Relaxed structures from a DFT study of In on Ga's site at the threading edge (a-type) dislocation in GaN (P63mc)

They can include metastable forms and reference structures, such as a clean host or a free molecule. Learned potentials proposed many of the starting structures, and made any amorphous part.

The defect in the dipole's cell (Ga339InN340), relaxed in r2SCAN:
680
Lattice="27.1054 0 -0.0001 1.511 27.6512 -0.0001 0 0 10.3674" pbc="T T T"
Ga 22.858 1.603 -0.001
Ga 26.246 1.752 0
Ga 2.553 1.934 0
Ga 4.12 4.734 0.001
Ga 7.864 4.754 0.001
Ga 17.973 9.806 0.001
Ga 21.075 9.77 0.003
Ga 24.167 9.846 0.005
Ga 14.91 9.944 -0.001
Ga 27.196 10.041 0.004
Ga 11.895 10.133 -0.001
Ga 19.52 12.54 0.002
Ga 22.583 12.558 0.006
Ga 25.591 12.76 0.005
Ga 1.446 13.055 0.003
Ga 4.453 13.265 0.001
Ga 7.515 13.287 0
Ga 21.042 15.247 0.005
Ga 18.05 15.415 -0.001
Ga 24.022 15.46 0.008
Ga 26.983 15.764 0.008
Ga 2.898 15.972 0.006
Ga 9.048 16.016 0.002
Ga 5.971 16.056 0.003
Ga 22.414 18.108 0.013
Ga 25.331 18.474 0.017
Ga 1.273 18.682 0.01
Ga 10.623 18.749 0
Ga 4.379 18.796 0.005
Ga 7.507 18.817 0.002
Ga 23.204 21.127 0.018
Ga 26.502 21.332 0.005
Ga 2.655 21.488 0.003
Ga 5.891 21.558 0.001
Ga 21.025 23.704 0.004
Ga 17.513 23.915 -0.001
Ga 24.541 23.913 0.01
Ga 27.946 24.1 0.004
Ga 4.195 24.243 0.001
Ga 7.504 24.286 -0.001
Ga 26.137 26.664 0.003
Ga 2.44 26.841 0.002
Ga 5.832 26.993 -0.001
N 18.425 21.294 1.836
N 17.977 9.813 1.946
N 21.079 9.774 1.946
N 24.173 9.851 1.947
N 14.904 9.954 1.946
N 27.213 10.049 1.946
N 11.877 10.148 1.944
N 3.036 10.374 1.926
N 8.942 10.421 1.924
N 5.988 10.651 1.902
N 19.527 12.552 1.937
N 22.579 12.568 1.94
N 16.501 12.698 1.939
N 25.587 12.767 1.944
N 13.509 12.918 1.943
N 1.438 13.065 1.941
N 10.533 13.138 1.938
N 4.439 13.293 1.932
N 7.527 13.316 1.931
N 21.05 15.268 1.925
N 18.04 15.41 1.931
N 24.032 15.457 1.939
N 15.084 15.687 1.939
N 26.979 15.779 1.948
N 12.087 15.882 1.94
N 2.889 15.989 1.944
N 9.058 16.033 1.94
N 5.971 16.07 1.942
N 19.581 18.007 1.866
N 22.507 18.103 1.93
N 16.698 18.447 1.934
N 13.683 18.624 1.939
N 4.386 18.802 1.949
N 7.511 18.823 1.947
N 10.622 18.759 1.944
N 23.512 21.178 1.943
N 15.452 21.312 1.941
N 12.301 21.453 1.947
N 19.52 1.536 1.962
N 16.188 1.595 1.963
N 22.857 1.575 1.965
N 26.249 1.725 1.965
N 12.809 1.757 1.962
N 2.558 1.909 1.967
N 9.416 1.929 1.966
N 5.991 2.088 1.973
N 17.88 4.28 1.959
N 21.164 4.264 1.959
N 24.472 4.333 1.961
N 14.582 4.375 1.96
N 0.73 4.492 1.964
N 11.237 4.54 1.963
N 4.166 4.706 1.972
N 7.815 4.729 1.972
N 19.524 7.008 1.954
N 22.734 7.027 1.955
N 16.321 7.075 1.953
N 25.956 7.14 1.956
N 13.118 7.215 1.954
N 2.093 7.358 1.954
N 9.89 7.417 1.953
N 5.212 7.796 1.952
N 6.78 7.808 1.952
N 25.376 18.493 1.954
N 1.292 18.695 1.95
N 26.603 21.347 1.954
N 2.686 21.485 1.955
N 9.109 21.54 1.951
N 5.899 21.553 1.954
N 21.02 23.651 1.979
N 17.48 23.942 1.961
N 24.556 23.9 1.974
N 14.124 24.074 1.955
N 27.956 24.083 1.964
N 4.197 24.225 1.962
N 10.802 24.216 1.958
N 7.504 24.271 1.96
N 19.346 26.473 1.967
N 22.713 26.465 1.97
N 26.139 26.636 1.967
N 15.924 26.66 1.961
N 2.441 26.814 1.965
N 12.546 26.822 1.961
N 5.828 26.968 1.966
N 9.175 26.971 1.965
In 19.948 20.037 2.422
Ga 17.848 0.683 2.589
Ga 21.191 0.675 2.591
Ga 14.462 0.843 2.59
Ga 24.584 0.823 2.593
Ga 0.887 1 2.594
Ga 11.079 1.01 2.591
Ga 4.306 1.171 2.591
Ga 7.677 1.175 2.59
Ga 16.214 3.443 2.59
Ga 19.519 3.383 2.591
Ga 22.83 3.422 2.592
Ga 12.875 3.596 2.591
Ga 26.185 3.563 2.593
Ga 2.482 3.75 2.597
Ga 9.495 3.772 2.595
Ga 5.993 3.967 2.597
Ga 17.907 6.124 2.592
Ga 21.134 6.106 2.592
Ga 14.683 6.219 2.591
Ga 24.374 6.174 2.593
Ga 0.53 6.329 2.592
Ga 11.446 6.381 2.59
Ga 3.819 6.53 2.593
Ga 8.173 6.555 2.593
Ga 19.519 8.846 2.595
Ga 16.4 8.916 2.594
Ga 22.651 8.864 2.596
Ga 25.76 8.975 2.598
Ga 13.322 9.058 2.594
Ga 1.703 9.183 2.599
Ga 10.291 9.249 2.596
Ga 4.612 9.552 2.591
Ga 7.379 9.571 2.59
Ga 17.978 11.645 2.593
Ga 21.059 11.602 2.595
Ga 24.137 11.68 2.598
Ga 14.942 11.796 2.592
Ga 27.157 11.89 2.597
Ga 11.946 12 2.591
Ga 3.01 12.195 2.595
Ga 8.974 12.242 2.592
Ga 5.99 12.406 2.593
Ga 19.512 14.369 2.589
Ga 22.585 14.38 2.598
Ga 16.493 14.53 2.589
Ga 25.593 14.595 2.598
Ga 13.524 14.768 2.588
Ga 1.444 14.895 2.597
Ga 10.53 14.97 2.591
Ga 4.45 15.097 2.597
Ga 7.509 15.12 2.594
Ga 21.047 17.062 2.581
Ga 18.055 17.232 2.58
Ga 24.037 17.266 2.601
Ga 15.132 17.535 2.583
Ga 26.95 17.614 2.602
Ga 12.115 17.719 2.588
Ga 2.868 17.811 2.598
Ga 5.955 17.89 2.595
Ga 9.053 17.857 2.592
Ga 22.276 19.907 2.583
Ga 16.944 20.281 2.575
Ga 25.124 20.313 2.601
Ga 1.132 20.518 2.594
Ga 13.838 20.457 2.582
Ga 4.312 20.629 2.592
Ga 10.684 20.59 2.587
Ga 7.503 20.651 2.59
Ga 22.904 22.925 2.599
Ga 19.115 22.969 2.576
Ga 15.75 23.132 2.573
Ga 26.319 23.159 2.591
Ga 2.562 23.313 2.591
Ga 12.426 23.284 2.583
Ga 5.863 23.386 2.59
Ga 9.141 23.374 2.587
Ga 21.028 25.554 2.585
Ga 24.469 25.732 2.593
Ga 17.582 25.757 2.59
Ga 14.197 25.906 2.587
Ga 27.884 25.913 2.593
Ga 4.166 26.063 2.592
Ga 7.503 26.113 2.59
Ga 10.832 26.056 2.588
N 17.911 6.128 4.545
N 21.128 6.113 4.546
N 14.708 6.219 4.543
N 24.349 6.179 4.545
N 0.449 6.321 4.542
N 11.532 6.367 4.54
N 3.562 6.489 4.522
N 8.437 6.511 4.522
N 19.516 8.841 4.539
N 16.402 8.906 4.537
N 22.645 8.86 4.54
N 13.34 9.043 4.536
N 25.744 8.964 4.538
N 1.665 9.164 4.534
N 10.333 9.225 4.532
N 4.54 9.537 4.503
N 7.454 9.556 4.503
N 17.969 11.63 4.532
N 21.059 11.591 4.534
N 24.145 11.667 4.536
N 14.938 11.783 4.534
N 27.163 11.876 4.537
N 11.943 11.98 4.535
N 3.007 12.19 4.526
N 8.98 12.236 4.524
N 5.991 12.371 4.513
N 19.503 14.345 4.521
N 22.596 14.362 4.529
N 16.494 14.526 4.528
N 25.599 14.589 4.537
N 13.519 14.748 4.533
N 1.45 14.885 4.536
N 10.524 14.959 4.532
N 4.456 15.081 4.531
N 7.502 15.104 4.529
N 21.052 17.008 4.501
N 18.096 17.247 4.511
N 24.007 17.277 4.529
N 15.153 17.52 4.528
N 26.93 17.606 4.544
N 12.122 17.709 4.535
N 2.861 17.804 4.541
N 9.05 17.848 4.537
N 5.951 17.884 4.538
N 17.144 20.258 4.533
N 13.903 20.452 4.542
N 4.296 20.633 4.548
N 10.701 20.591 4.543
N 7.502 20.655 4.545
N 15.777 23.135 4.545
N 12.435 23.295 4.548
N 9.142 23.387 4.549
N 17.844 0.703 4.557
N 21.194 0.7 4.558
N 14.466 0.859 4.554
N 24.583 0.851 4.557
N 0.885 1.028 4.558
N 11.081 1.032 4.556
N 4.311 1.204 4.562
N 7.672 1.206 4.561
N 19.518 3.398 4.552
N 22.828 3.442 4.553
N 16.215 3.458 4.551
N 12.885 3.608 4.552
N 26.176 3.583 4.554
N 2.469 3.764 4.561
N 9.509 3.782 4.56
N 5.994 4.027 4.573
N 21.854 19.861 4.604
N 24.95 20.3 4.557
N 28.184 20.519 4.553
N 19.199 22.949 4.553
N 22.861 22.953 4.57
N 26.298 23.169 4.561
N 2.554 23.33 4.555
N 5.861 23.401 4.552
N 21.03 25.583 4.563
N 17.597 25.754 4.557
N 24.465 25.756 4.561
N 14.202 25.924 4.552
N 27.881 25.939 4.558
N 4.168 26.091 4.557
N 7.503 26.134 4.555
N 10.83 26.079 4.554
N 20.299 19.864 4.668
Ga 4.885 7.713 5.087
Ga 7.111 7.731 5.087
Ga 16.185 1.617 5.181
Ga 19.519 1.556 5.181
Ga 22.858 1.603 5.183
Ga 12.814 1.775 5.182
Ga 26.246 1.752 5.184
Ga 2.554 1.934 5.184
Ga 9.423 1.949 5.182
Ga 5.993 2.122 5.18
Ga 17.88 4.294 5.181
Ga 21.161 4.28 5.182
Ga 14.589 4.388 5.178
Ga 24.465 4.351 5.181
Ga 0.71 4.506 5.179
Ga 11.259 4.549 5.176
Ga 4.12 4.734 5.185
Ga 7.864 4.754 5.184
Ga 19.522 7.013 5.182
Ga 22.72 7.033 5.183
Ga 16.333 7.077 5.18
Ga 25.911 7.142 5.182
Ga 13.165 7.213 5.178
Ga 1.946 7.349 5.181
Ga 10.041 7.404 5.179
Ga 17.974 9.807 5.184
Ga 21.075 9.77 5.186
Ga 24.167 9.845 5.189
Ga 14.91 9.946 5.183
Ga 27.197 10.041 5.188
Ga 11.896 10.134 5.183
Ga 3.014 10.373 5.181
Ga 8.969 10.418 5.179
Ga 5.991 10.575 5.169
Ga 19.52 12.541 5.186
Ga 22.583 12.558 5.191
Ga 16.497 12.694 5.182
Ga 25.593 12.758 5.19
Ga 13.503 12.9 5.181
Ga 1.447 13.055 5.187
Ga 10.528 13.126 5.183
Ga 4.454 13.265 5.185
Ga 7.516 13.287 5.183
Ga 21.043 15.248 5.186
Ga 18.057 15.422 5.177
Ga 24.027 15.456 5.195
Ga 15.082 15.668 5.179
Ga 26.986 15.764 5.192
Ga 12.083 15.866 5.183
Ga 2.899 15.972 5.19
Ga 9.049 16.016 5.185
Ga 5.971 16.056 5.187
Ga 19.663 18.088 5.193
Ga 22.434 18.09 5.209
Ga 16.742 18.42 5.173
Ga 25.337 18.473 5.202
Ga 13.705 18.607 5.181
Ga 1.276 18.682 5.195
Ga 10.626 18.749 5.184
Ga 4.381 18.796 5.189
Ga 7.509 18.816 5.186
Ga 18.863 21.124 5.195
Ga 23.234 21.139 5.214
Ga 15.576 21.292 5.171
Ga 26.509 21.334 5.193
Ga 2.658 21.489 5.188
Ga 9.117 21.543 5.183
Ga 12.338 21.45 5.179
Ga 5.893 21.558 5.185
Ga 21.031 23.702 5.183
Ga 17.516 23.907 5.178
Ga 24.545 23.917 5.192
Ga 14.139 24.081 5.178
Ga 27.947 24.101 5.187
Ga 4.196 24.243 5.185
Ga 10.806 24.229 5.18
Ga 7.504 24.286 5.183
Ga 19.342 26.498 5.18
Ga 22.717 26.497 5.183
Ga 15.933 26.671 5.183
Ga 26.138 26.665 5.187
Ga 2.44 26.842 5.186
Ga 12.549 26.842 5.181
Ga 5.832 26.993 5.183
Ga 9.173 26.993 5.181
N 19.519 1.533 7.146
N 16.189 1.591 7.147
N 22.856 1.574 7.149
N 26.249 1.725 7.149
N 12.812 1.751 7.146
N 9.418 1.928 7.15
N 17.88 4.279 7.142
N 21.164 4.264 7.143
N 24.472 4.333 7.145
N 14.583 4.374 7.143
N 0.73 4.493 7.148
N 11.238 4.539 7.147
N 19.523 7.008 7.137
N 22.734 7.028 7.138
N 16.321 7.075 7.137
N 25.956 7.141 7.14
N 13.118 7.215 7.138
N 2.093 7.358 7.138
N 9.89 7.416 7.136
N 5.212 7.796 7.136
N 6.78 7.808 7.136
N 17.977 9.814 7.129
N 21.078 9.776 7.13
N 24.172 9.854 7.131
N 14.905 9.955 7.13
N 11.877 10.148 7.128
N 27.212 10.05 7.13
N 3.036 10.375 7.11
N 8.942 10.421 7.108
N 5.988 10.651 7.085
N 19.527 12.556 7.121
N 22.576 12.576 7.124
N 16.503 12.703 7.123
N 25.584 12.771 7.128
N 13.509 12.918 7.126
N 1.438 13.066 7.125
N 10.533 13.139 7.121
N 4.439 13.293 7.116
N 7.527 13.316 7.114
N 21.041 15.284 7.105
N 18.048 15.422 7.109
N 24.026 15.467 7.126
N 15.085 15.686 7.123
N 26.977 15.78 7.132
N 12.088 15.883 7.124
N 2.888 15.99 7.128
N 9.059 16.033 7.124
N 5.971 16.07 7.126
N 19.574 18.098 7.108
N 22.493 18.12 7.115
N 16.692 18.439 7.108
N 25.368 18.494 7.137
N 13.684 18.624 7.123
N 1.288 18.694 7.134
N 4.384 18.802 7.133
N 7.511 18.823 7.13
N 10.623 18.759 7.127
N 18.585 21.159 7.12
N 23.469 21.172 7.139
N 15.485 21.305 7.12
N 26.581 21.34 7.142
N 2.679 21.484 7.14
N 9.112 21.539 7.135
N 12.311 21.451 7.131
N 5.898 21.552 7.138
N 17.505 23.894 7.142
N 14.132 24.067 7.139
N 27.954 24.08 7.148
N 4.197 24.223 7.146
N 10.805 24.214 7.141
N 7.505 24.27 7.144
N 15.933 26.644 7.146
N 2.44 26.813 7.149
N 12.549 26.819 7.145
N 9.176 26.97 7.149
N 2.558 1.909 7.151
N 5.992 2.088 7.157
N 4.166 4.706 7.156
N 7.815 4.728 7.156
N 21.03 23.642 7.159
N 24.555 23.899 7.157
N 19.348 26.465 7.151
N 22.713 26.462 7.153
N 26.139 26.635 7.151
N 5.828 26.968 7.15
Ga 19.914 19.931 7.675
Ga 22.14 19.946 7.697
Ga 17.847 0.677 7.773
Ga 21.19 0.673 7.774
Ga 14.466 0.833 7.773
Ga 24.583 0.823 7.777
Ga 0.886 0.999 7.778
Ga 11.08 1.007 7.775
Ga 4.306 1.171 7.775
Ga 7.677 1.174 7.774
Ga 16.214 3.441 7.774
Ga 19.518 3.382 7.775
Ga 22.829 3.422 7.775
Ga 12.877 3.592 7.774
Ga 26.184 3.563 7.777
Ga 2.482 3.75 7.781
Ga 9.495 3.771 7.779
Ga 5.993 3.967 7.781
Ga 17.907 6.123 7.775
Ga 21.134 6.106 7.776
Ga 14.683 6.219 7.774
Ga 24.374 6.174 7.777
Ga 0.529 6.329 7.776
Ga 11.447 6.38 7.773
Ga 3.819 6.53 7.777
Ga 8.174 6.555 7.777
Ga 19.519 8.847 7.778
Ga 16.401 8.916 7.778
Ga 22.65 8.865 7.78
Ga 25.759 8.976 7.782
Ga 13.322 9.059 7.778
Ga 1.702 9.184 7.783
Ga 10.291 9.249 7.779
Ga 4.612 9.552 7.775
Ga 7.379 9.571 7.773
Ga 17.979 11.646 7.777
Ga 21.058 11.604 7.779
Ga 24.134 11.685 7.782
Ga 14.944 11.799 7.775
Ga 27.155 11.892 7.78
Ga 11.947 12 7.775
Ga 3.01 12.196 7.778
Ga 8.974 12.242 7.775
Ga 5.989 12.406 7.777
Ga 19.512 14.373 7.774
Ga 22.578 14.391 7.78
Ga 16.498 14.536 7.771
Ga 25.587 14.601 7.782
Ga 13.525 14.767 7.772
Ga 1.441 14.896 7.781
Ga 10.531 14.971 7.774
Ga 4.449 15.097 7.78
Ga 7.509 15.12 7.778
Ga 21.041 17.078 7.764
Ga 18.05 17.24 7.76
Ga 24.02 17.283 7.789
Ga 15.13 17.534 7.768
Ga 26.942 17.616 7.785
Ga 12.115 17.72 7.772
Ga 2.865 17.812 7.782
Ga 5.954 17.891 7.778
Ga 9.053 17.857 7.776
Ga 16.972 20.261 7.751
Ga 25.086 20.309 7.787
Ga 1.12 20.517 7.778
Ga 13.854 20.456 7.762
Ga 4.308 20.629 7.776
Ga 10.69 20.59 7.77
Ga 7.504 20.651 7.774
Ga 19.154 22.928 7.763
Ga 22.904 22.93 7.787
Ga 15.758 23.123 7.761
Ga 26.316 23.156 7.775
Ga 2.561 23.312 7.775
Ga 12.43 23.282 7.767
Ga 5.863 23.385 7.774
Ga 9.142 23.374 7.771
Ga 21.028 25.548 7.77
Ga 17.593 25.727 7.768
Ga 24.47 25.731 7.777
Ga 14.201 25.901 7.77
Ga 27.883 25.911 7.777
Ga 4.165 26.063 7.775
Ga 7.503 26.112 7.773
Ga 10.833 26.055 7.772
N 17.843 0.703 9.74
N 21.194 0.699 9.741
N 14.465 0.86 9.736
N 24.583 0.851 9.74
N 0.885 1.028 9.742
N 11.081 1.032 9.739
N 4.311 1.204 9.746
N 7.672 1.206 9.745
N 19.518 3.398 9.735
N 22.828 3.441 9.736
N 16.215 3.458 9.735
N 12.885 3.608 9.735
N 26.176 3.583 9.737
N 2.469 3.764 9.745
N 9.509 3.782 9.743
N 17.911 6.128 9.728
N 21.128 6.113 9.729
N 14.708 6.219 9.727
N 24.349 6.179 9.729
N 0.448 6.321 9.726
N 11.531 6.367 9.724
N 3.562 6.489 9.706
N 8.437 6.511 9.705
N 19.516 8.841 9.722
N 16.402 8.906 9.721
N 22.645 8.86 9.723
N 13.34 9.043 9.72
N 25.744 8.965 9.722
N 1.664 9.164 9.718
N 10.333 9.225 9.716
N 4.54 9.537 9.687
N 7.454 9.556 9.686
N 17.968 11.629 9.716
N 21.058 11.591 9.718
N 24.144 11.668 9.719
N 14.937 11.781 9.717
N 27.161 11.877 9.721
N 11.942 11.979 9.718
N 3.006 12.19 9.71
N 8.979 12.236 9.708
N 5.991 12.371 9.697
N 19.501 14.345 9.706
N 22.593 14.362 9.711
N 16.49 14.521 9.709
N 25.595 14.592 9.72
N 13.516 14.747 9.717
N 1.448 14.886 9.72
N 10.523 14.959 9.715
N 4.455 15.081 9.714
N 7.501 15.103 9.713
N 21.052 17.001 9.676
N 18.068 17.232 9.685
N 23.994 17.285 9.717
N 15.144 17.518 9.714
N 26.925 17.607 9.728
N 12.117 17.709 9.719
N 2.859 17.804 9.725
N 9.048 17.848 9.72
N 5.95 17.884 9.722
N 20.227 19.854 9.745
N 21.804 19.866 9.747
N 17.105 20.245 9.702
N 24.936 20.3 9.742
N 13.894 20.453 9.722
N 28.18 20.518 9.735
N 4.294 20.633 9.731
N 10.698 20.591 9.726
N 7.5 20.655 9.728
N 19.198 22.966 9.726
N 15.777 23.134 9.732
N 26.295 23.169 9.745
N 2.553 23.33 9.739
N 12.434 23.296 9.732
N 5.86 23.401 9.735
N 9.141 23.387 9.733
N 21.029 25.584 9.747
N 17.595 25.755 9.735
N 24.464 25.754 9.744
N 14.202 25.925 9.735
N 27.88 25.938 9.742
N 4.167 26.091 9.741
N 7.502 26.134 9.738
N 10.829 26.08 9.738
N 5.994 4.027 9.757
N 22.855 22.954 9.759
Ga 4.885 7.713 10.271
Ga 7.111 7.731 10.271
Ga 19.642 18.062 10.338
Ga 18.796 21.143 10.309
Ga 16.185 1.617 10.364
Ga 19.519 1.556 10.365
Ga 12.814 1.775 10.364
Ga 9.423 1.949 10.365
Ga 5.992 2.122 10.364
Ga 17.88 4.294 10.364
Ga 21.161 4.28 10.365
Ga 14.589 4.388 10.362
Ga 24.465 4.351 10.365
Ga 0.71 4.506 10.363
Ga 11.259 4.549 10.36
Ga 19.522 7.013 10.366
Ga 22.72 7.033 10.366
Ga 16.332 7.076 10.364
Ga 25.911 7.142 10.365
Ga 13.165 7.212 10.361
Ga 1.946 7.349 10.365
Ga 10.041 7.404 10.363
Ga 3.014 10.373 10.365
Ga 8.969 10.418 10.363
Ga 5.99 10.575 10.352
Ga 16.495 12.691 10.366
Ga 13.502 12.899 10.365
Ga 10.528 13.126 10.366
Ga 15.08 15.665 10.362
Ga 12.081 15.866 10.366
Ga 16.732 18.415 10.363
Ga 13.699 18.609 10.364
Ga 15.562 21.291 10.359
Ga 9.115 21.543 10.366
Ga 12.333 21.451 10.362
Ga 14.138 24.082 10.362
Ga 10.805 24.23 10.364
Ga 19.341 26.499 10.363
Ga 22.716 26.496 10.366
Ga 15.932 26.672 10.364
Ga 12.549 26.843 10.365
Ga 9.172 26.994 10.365
